Relaxed structures: Sb on amorphous HfSiO4

The learned potential PET-MAD made the oxide and the electrode by melting and quenching. DFT then relaxed the atoms toward forces of 0.1 eV/Å.

A periodic stack of oxide and electrode (Hf19O76Sb42Si19), relaxed in r2SCAN:
156
Lattice="10.5 0 0 0 10.5 0 0 0 27.2" pbc="T T T"
O 3.659 10.247 0.014
Hf 5.401 3.035 0.087
O 8.689 8.18 0.211
O 5.389 6.454 0.274
O 8.906 0.638 0.473
O 5.955 8.994 0.51
O 1.462 8.558 0.837
Si 5.09 10.338 0.776
O 3.83 4.383 0.958
Hf 2.025 0.173 1.233
O 8.773 5.953 1.369
O 1.778 6.144 1.38
Si 5.492 7.648 1.37
O 2.504 2.008 1.625
O 10.46 3.73 1.593
O 6.318 3.79 1.797
Hf 1.876 3.918 1.812
O 4.056 7.978 2.004
Si 9.133 0.71 2.092
O 4.956 0.268 2.286
O 0.253 0.468 2.447
O 6.666 7.408 2.406
Hf 8.753 4.085 2.526
Hf 8.516 7.93 2.576
O 8.394 9.87 2.615
O 8.592 2.096 2.695
Hf 2.137 7.6 2.755
O 2.427 9.683 3.046
Si 5.684 4.202 3.272
O 4.869 5.619 3.276
O 0.162 7.851 3.309
O 1.972 4.089 3.73
O 4.777 3.012 3.851
O 9.641 5.005 3.993
Hf 4.509 9.858 4.034
O 7.031 4.415 4.185
Hf 1.217 0.271 4.407
O 2.877 6.851 4.394
Si 4.486 6.593 4.571
O 8.519 7.9 4.561
O 5.099 8.088 4.631
O 0.73 2.067 4.838
Si 10.094 8.03 4.887
O 5.679 0.495 4.988
O 3.102 0.435 5.109
Si 1.604 3.407 5.171
O 0.209 9.427 5.407
Hf 4.579 2.077 5.567
Si 9.939 5.301 5.568
O 5.048 5.786 5.842
O 0.059 6.798 5.791
O 2.897 3.056 6.038
O 0.619 4.325 6.061
Hf 6.677 4.763 6.273
O 8.609 5.137 6.436
O 5.941 3.04 6.6
Sb 8.107 0.482 6.66
Sb 10.244 1.381 8.308
Sb 7.86 8.652 8.286
Sb 5.716 0.113 8.435
Sb 1.082 5.518 8.93
Sb 8.318 3.395 9.148
Sb 5.739 5.851 9.103
Sb 2.784 9.71 9.246
Sb 2.435 2.974 9.478
Sb 3.125 6.995 10.222
Sb 9.263 10.113 10.323
Sb 6.594 1.657 10.682
Sb 4.741 3.875 10.887
Sb 9.804 4.91 11.138
Sb 7.587 6.817 11.132
Sb 0.573 8.557 11.954
Sb 2.839 10.336 12.047
Sb 1.205 2.246 12.054
Sb 4.736 7.456 13.155
Sb 6.549 5.191 13.338
Sb 8.727 1.32 13.49
Sb 5.85 1.178 14.145
Sb 2.949 3.681 14.06
Sb 2.173 6.509 14.298
Sb 9.764 9.333 14.58
Sb 8.994 6.051 14.875
Sb 6.308 8.93 14.942
Sb 1.941 10.378 15.404
Sb 9.446 3.087 15.596
Sb 5.286 4.584 16.292
Sb 1.723 2.697 16.462
Sb 5.462 1.836 16.954
Sb 1.573 6.42 17.117
Sb 7.9 5.935 17.609
Sb 8.458 9.976 17.552
Sb 5.55 7.745 17.653
Sb 2.254 9.144 17.916
Sb 8.089 2.343 17.983
Sb 3.86 5.514 18.505
Sb 10.456 9.724 19.538
Sb 6.751 9.317 19.779
Sb 8.864 7.445 20.099
O 1.808 2.256 20.6
O 4.487 3.058 20.596
O 3.768 0.45 20.706
Si 3.355 1.983 20.924
O 2.85 8.443 20.879
O 7.113 2.616 21.584
O 1.637 6.024 21.71
Si 2.816 7.128 21.755
O 4.316 6.497 21.86
O 9.664 1.8 22.153
Hf 5.446 3.148 22.33
Hf 3.379 9.832 22.295
Hf 1.01 1.885 22.381
O 3.363 2.004 22.676
O 7.774 10.024 22.755
O 1.388 10.403 22.841
Hf 7.943 1.48 22.947
O 6.293 5.114 23.004
O 5.242 9.368 22.968
O 1.261 3.785 23.133
Si 0.983 5.367 23.056
Si 4.857 5.85 23.24
O 2.594 7.896 23.239
O 4.028 4.436 23.328
O 9.967 5.809 23.257
O 7.232 7.494 23.517
Si 6.75 9.022 23.487
O 5.851 1.67 23.683
Hf 8.12 5.72 23.907
O 8.204 3.596 24.118
O 1.954 5.731 24.36
O 4.43 6.801 24.494
O 3.324 10.199 24.453
O 1.256 1.813 24.597
Hf 2.923 3.432 24.682
Si 2.799 7.116 24.736
Hf 1.272 10.093 24.865
Hf 5.004 0.465 25.051
O 8.172 1.254 25.077
O 6.631 9.561 25.084
O 9.889 9.592 25.148
Si 8.311 2.81 25.54
O 1.829 8.182 25.563
O 4.081 2.142 25.675
O 8.251 6.004 25.829
O 4.598 4.503 25.873
Si 0.744 2.308 26.119
O 9.789 2.953 26.172
Hf 8.356 9.902 26.28
O 1.789 3.504 26.419
O 7.146 3.317 26.512
O 2.94 6.478 26.482
O 1.006 0.793 26.721
O 0.125 6.542 26.651
O 5.868 0.979 27.059
Si 4.164 5.524 27.053
Si 9.063 6.602 27.096
Si 1.511 7.17 27.193

A periodic stack of oxide and electrode (Hf19O76Sb42Si19), relaxed in r2SCAN:
156
Lattice="10.5 0 0 0 10.5 0 0 0 28.0762" pbc="T T T"
O 9.12 3.095 0.019
Si 8.739 8.423 0.301
O 1.767 2.77 0.498
O 8.464 10.025 0.548
O 1.102 10.447 0.644
Hf 7.35 3.664 0.657
O 5.331 7.062 0.686
O 4.111 1.295 1.02
Hf 10.446 3.941 1.117
O 2.403 7.434 1.216
O 6.936 1.638 1.542
Si 7.44 0.07 1.672
O 8.649 7.597 1.681
Hf 4.524 8.531 1.709
Hf 1.924 1.256 1.833
O 6.135 9.626 1.766
O 5.601 3.974 1.907
O 8.616 4.628 1.968
O 0.161 2.304 2.387
O 0.468 5.833 2.415
Si 1.879 6.652 2.544
O 3.024 9.885 2.474
Hf 5.088 2.086 2.681
Hf 8.916 6.303 3.117
O 8.323 10.445 3.084
O 3.036 5.701 3.186
O 3.121 2.288 3.286
Hf 5.082 5.284 3.465
O 4.665 7.636 3.507
O 1.661 7.94 3.636
O 6.912 6.127 3.68
O 1.166 0.352 3.774
Si 2.138 9.538 3.771
O 5.26 0.577 3.887
Hf 9.776 1.617 4.116
O 8.042 2.493 4.271
O 8.693 7.985 4.347
O 5.568 3.394 4.388
Si 8.412 9.568 4.508
O 9.503 5.363 4.96
O 3.024 9.452 5.106
Hf 2.446 2.137 5.245
O 0.424 2.829 5.17
O 6.969 9.439 5.246
Si 6.846 2.836 5.322
Hf 3.431 7.391 5.27
Hf 6.541 7.396 5.337
O 9.456 10.494 5.286
O 4.925 5.984 5.391
Hf 5.152 0.022 5.727
O 2.663 3.918 5.815
O 1.807 6.474 5.931
Hf 0.847 4.79 6.072
O 6.442 1.549 6.194
O 7.406 4.084 6.197
Si 8.556 5.219 6.344
O 4.959 8.397 6.274
O 3.759 1.249 6.354
O 7.713 6.572 6.648
O 9.75 4.88 7.372
Sb 1.172 1.184 7.976
Sb 8.916 1.931 8.325
Sb 4.86 3.925 8.462
Sb 2.04 3.815 8.744
Sb 1.778 7.596 8.845
Sb 8.324 9.723 9.004
Sb 4.592 6.674 9.539
Sb 5.535 10.343 10.014
Sb 7.859 6.055 10.377
Sb 2.114 10.039 10.428
Sb 4.973 2.599 10.949
Sb 9.705 2.355 11.048
Sb 0.216 6.628 11.079
Sb 9.785 9.899 11.43
Sb 1.649 4.042 11.618
Sb 7.423 3.694 12.073
Sb 4.005 5.962 12.224
Sb 5.953 9.372 12.714
Sb 3.168 8.585 12.954
Sb 7.139 6.674 13.128
Sb 9.718 7.738 14.173
Sb 0.027 2.098 14.633
Sb 1.35 5.744 14.723
Sb 6.132 0.948 14.797
Sb 2.624 2.951 15.666
Sb 8.33 3.652 15.692
Sb 3.537 0.072 15.967
Sb 5.149 4.971 16.244
Sb 3.344 7.262 16.209
Sb 0.134 10.239 16.214
Sb 9.671 6.102 16.534
Sb 7.714 9.722 16.483
Sb 6.831 6.319 18.2
Sb 1.61 3.532 18.288
Sb 8.283 3.49 18.519
Sb 4.558 0.612 18.64
Sb 0.457 0.833 18.916
Sb 4.586 3.726 18.851
Sb 2.217 6.98 18.872
Sb 7.618 0.654 18.958
Sb 4.732 6.485 20.107
Sb 2.552 9.675 20.059
O 0.331 4.254 21.111
O 8.634 6.155 21.431
O 7.427 9.029 21.488
O 2.837 2.892 21.574
O 8.347 3.521 21.578
Si 9.389 4.749 21.76
O 5.285 0.194 22.132
Si 1.598 3.826 22.084
O 5.846 3.012 22.24
O 7.732 1.12 22.34
Si 6.844 10.258 22.362
Hf 4.311 1.905 22.633
Si 7.404 2.69 22.586
O 2.173 5.235 22.646
Hf 7.729 7.453 22.678
O 0.967 2.978 23.336
O 9.716 4.849 23.322
O 1.99 7.772 23.325
O 6.068 6.755 23.482
O 2.356 0.893 23.891
Si 2.14 6.265 23.882
O 7.098 9.55 23.866
O 7.734 3.085 24.13
O 9.058 7.237 24.131
O 3.469 3.085 24.268
Hf 2.457 9.409 24.3
Si 1.96 2.389 24.446
O 5.408 1.451 24.477
Si 9.739 5.831 24.582
O 3.615 6.134 24.612
Si 5.229 6.214 24.749
O 4.301 9.179 24.752
O 0.856 5.971 24.899
O 5.867 4.678 25.008
Hf 5.822 10.203 25.256
Si 7.409 4.031 25.4
O 8.655 5.062 25.6
O 1.416 2.744 25.914
Hf 4.736 2.911 25.893
O 1.663 9.125 25.966
O 5.595 7.009 26.107
O 3.759 1.266 26.54
O 6.762 3.062 26.591
O 3.491 4.021 26.935
O 5.886 0.113 27.211
Si 1.936 3.652 27.2
O 7.533 7.924 27.407
Si 6.36 6.809 27.546
O 0.913 4.821 27.631
O 6.963 5.341 27.746
Si 4.368 0.391 27.755
O 10.191 8.16 27.758
Hf 1.542 8.788 27.893
O 3.686 9.437 28.011
